Relaxed structures: Cs3TeO3F3

In Cs3TeO3F3, every Cs atom was replaced by K or Rb. Each began in the structure of Cs3TeO3F3, and the atoms and the lattice relaxed within its symmetry.

Cs3TeO3F3 (R3), relaxed in PBEsol (VASP):
{"group": "R3", "cell": {"a": 6.713, "c": 16.336}, "sites": [["Cs", "3a", 0, 0, 0.0018], ["Cs", "3a", 0, 0, 0.2426], ["Cs", "3a", 0, 0, 0.4975], ["F", "9b", 0.1734, 0.7565, 0.3382], ["O", "9b", 0.0498, 0.4859, 0.4735], ["Te", "3a", 0, 0, 0.7577]]}

Cs3TeO3F3 (R3), relaxed in LDA (Quantum ESPRESSO):
{"group": "R3", "cell": {"a": 6.602, "c": 15.874}, "sites": [["Cs", "3a", 0, 0, 0.0013], ["Cs", "3a", 0, 0, 0.2449], ["Cs", "3a", 0, 0, 0.4979], ["F", "9b", 0.1666, 0.7504, 0.3361], ["O", "9b", 0.0469, 0.4788, 0.4747], ["Te", "3a", 0, 0, 0.758]]}

Cs3TeO3F3 (R3), relaxed in GAM (VASP):
{"group": "R3", "cell": {"a": 6.852, "c": 16.679}, "sites": [["Cs", "3a", 0, 0, 0.0015], ["Cs", "3a", 0, 0, 0.2434], ["Cs", "3a", 0, 0, 0.4987], ["F", "9b", 0.1733, 0.7542, 0.3388], ["O", "9b", 0.0572, 0.4891, 0.4722], ["Te", "3a", 0, 0, 0.758]]}

K3TeO3F3 (R3), relaxed in GAM (VASP):
{"group": "R3", "cell": {"a": 6.335, "c": 15.419}, "sites": [["F", "9b", 0.1337, 0.725, 0.3307], ["K", "3a", 0, 0, 0.0117], ["K", "3a", 0, 0, 0.2437], ["K", "3a", 0, 0, 0.508], ["O", "9b", 0.0432, 0.4449, 0.474], ["Te", "3a", 0, 0, 0.7573]]}

Rb3TeO3F3 (R3), relaxed in PBEsol (VASP) (doubtful: two programs disagree under PBEsol):
{"group": "R3", "cell": {"a": 6.489, "c": 15.622}, "sites": [["F", "9b", 0.1498, 0.7364, 0.3337], ["O", "9b", 0.0449, 0.4597, 0.4747], ["Rb", "3a", 0, 0, 0.0062], ["Rb", "3a", 0, 0, 0.2434], ["Rb", "3a", 0, 0, 0.5023], ["Te", "3a", 0, 0, 0.7574]]}

Rb3TeO3F3 (R3), relaxed in LDA (Quantum ESPRESSO):
{"group": "R3", "cell": {"a": 6.379, "c": 15.128}, "sites": [["F", "9b", 0.1439, 0.7311, 0.3315], ["O", "9b", 0.0419, 0.4541, 0.4763], ["Rb", "3a", 0, 0, 0.0053], ["Rb", "3a", 0, 0, 0.2459], ["Rb", "3a", 0, 0, 0.5022], ["Te", "3a", 0, 0, 0.7579]]}

Rb3TeO3F3 (R3), relaxed in GAM (VASP):
{"group": "R3", "cell": {"a": 6.573, "c": 15.848}, "sites": [["F", "9b", 0.1496, 0.7356, 0.3342], ["O", "9b", 0.0504, 0.4629, 0.474], ["Rb", "3a", 0, 0, 0.0051], ["Rb", "3a", 0, 0, 0.244], ["Rb", "3a", 0, 0, 0.5031], ["Te", "3a", 0, 0, 0.758]]}

Rb3TeO3F3 (R3), held on the lattice of Cs3TeO3F3, relaxed in r2SCAN (VASP):
{"group": "R3", "cell": {"a": 6.74, "c": 16.46}, "sites": [["F", "9b", 0.1599, 0.7379, 0.3363], ["O", "9b", 0.0551, 0.4711, 0.4704], ["Rb", "3a", 0, 0, 0.0129], ["Rb", "3a", 0, 0, 0.2393], ["Rb", "3a", 0, 0, 0.5067], ["Te", "3a", 0, 0, 0.7558]]}

Rb3TeO3F3 (R3), held on the lattice of Cs3TeO3F3, relaxed in PBEsol (VASP):
{"group": "R3", "cell": {"a": 6.713, "c": 16.335}, "sites": [["F", "9b", 0.1522, 0.7313, 0.335], ["O", "9b", 0.0536, 0.4627, 0.4709], ["Rb", "3a", 0, 0, 0.0141], ["Rb", "3a", 0, 0, 0.2391], ["Rb", "3a", 0, 0, 0.5077], ["Te", "3a", 0, 0, 0.7558]]}

Rb3TeO3F3 (R3), held on the lattice of Cs3TeO3F3, relaxed in GAM (VASP):
{"group": "R3", "cell": {"a": 6.852, "c": 16.68}, "sites": [["F", "9b", 0.1534, 0.7312, 0.3353], ["O", "9b", 0.0606, 0.4679, 0.4695], ["Rb", "3a", 0, 0, 0.0133], ["Rb", "3a", 0, 0, 0.241], ["Rb", "3a", 0, 0, 0.5097], ["Te", "3a", 0, 0, 0.7562]]}
